Relaxed structures: WPt8

In WPt8, a fraction x of the Pt atoms was replaced by Pd. Every composition used one cell of 9 atoms with 8 of these sites, and the atoms and the lattice relaxed.

WPt8 (I4/mmm), relaxed in PBEsol (VASP):
{"group": "I4/mmm", "cell": {"a": 8.335, "c": 3.894}, "sites": [["Pt", "8h", 0.1613, 0.1613, 0.5], ["Pt", "8i", 0, 0.3289, 0], ["W", "2a", 0, 0, 0]]}

WPd2Pt6 (Immm), relaxed in PBEsol (VASP):
{"group": "Immm", "cell": {"a": 3.899, "b": 8.26, "c": 8.333}, "sites": [["Pd", "4g", 0, 0.3306, 0], ["Pt", "4i", 0, 0, 0.3283], ["Pt", "8l", 0, 0.3378, 0.3388], ["W", "2a", 0, 0, 0]]}

WPd5Pt3 (Imm2), relaxed in PBEsol (VASP):
{"group": "Imm2", "cell": {"a": 3.889, "b": 8.237, "c": 8.264}, "sites": [["Pd", "2a", 0, 0, 0.6689], ["Pd", "4d", 0, 0.3298, 0.0002], ["Pd", "4d", 0, 0.3371, 0.6635], ["Pt", "2a", 0, 0, 0.3259], ["Pt", "4d", 0, 0.338, 0.3398], ["W", "2a", 0, 0, 0.9982]]}

WPd7Pt (Imm2), relaxed in PBEsol (VASP):
{"group": "Imm2", "cell": {"a": 3.887, "b": 8.209, "c": 8.223}, "sites": [["Pd", "2a", 0, 0, 0.3284], ["Pd", "4d", 0, 0.329, 0.0005], ["Pd", "4d", 0, 0.3372, 0.3381], ["Pd", "4d", 0, 0.3384, 0.6619], ["Pt", "2a", 0, 0, 0.6727], ["W", "2a", 0, 0, 0.9978]]}
